Relaxed crystal structures

Sr2MgWN4 (I-4), relaxed in r2SCAN:
{"group": "I-4", "cell": {"a": 5.726, "c": 7.84}, "sites": [["W", "2a", 0, 0, 0], ["Mg", "2c", 0, 0.5, 0.25], ["Sr", "2b", 0, 0, 0.5], ["Sr", "2d", 0, 0.5, 0.75], ["N", "8g", 0.164, 0.224, 0.127]]}

LiSr2NCl2 (P-3m1), relaxed in r2SCAN:
{"group": "P-3m1", "cell": {"a": 3.839, "c": 9.948}, "sites": [["N", "1a", 0, 0, 0], ["Sr", "2d", "1/3", "2/3", 0.1358], ["Cl", "2d", "1/3", "2/3", 0.6423], ["Li", "1b", 0, 0, 0.5]]}

SrTiN2 (I-42d), relaxed in r2SCAN:
{"group": "I-42d", "cell": {"a": 5.611, "c": 7.915}, "sites": [["Ti", "4a", 0, 0, 0], ["Sr", "4b", 0, 0, 0.5], ["N", "8d", 0.1548, 0.25, 0.125]]}

Sr2BeMoN4 (I-4), relaxed in PBE:
{"group": "I-4", "cell": {"a": 5.509, "c": 7.625}, "sites": [["Mo", "2a", 0, 0, 0], ["Be", "2c", 0, 0.5, 0.25], ["Sr", "2b", 0, 0, 0.5], ["Sr", "2d", 0, 0.5, 0.75], ["N", "8g", 0.1368, 0.2516, 0.1327]]}

Sr2NbN3 (Cmc21), relaxed in PBE:
{"group": "Cmc2_1", "cell": {"a": 11.807, "b": 6.889, "c": 5.613}, "sites": [["Sr", "8b", 0.1609, 0.3287, 0.97], ["Nb", "4a", 0, 0.1555, 0.4953], ["N", "8b", 0.1366, 0.3029, 0.4363], ["N", "4a", 0, 0.1085, 0.8422]]}

Sr2ZnMoN4 (I-4), relaxed in PBE:
{"group": "I-4", "cell": {"a": 5.668, "c": 8.009}, "sites": [["Mo", "2a", 0, 0, 0], ["Zn", "2c", 0, 0.5, 0.25], ["Sr", "2b", 0, 0, 0.5], ["Sr", "2d", 0, 0.5, 0.75], ["N", "8g", 0.1634, 0.2286, 0.1245]]}
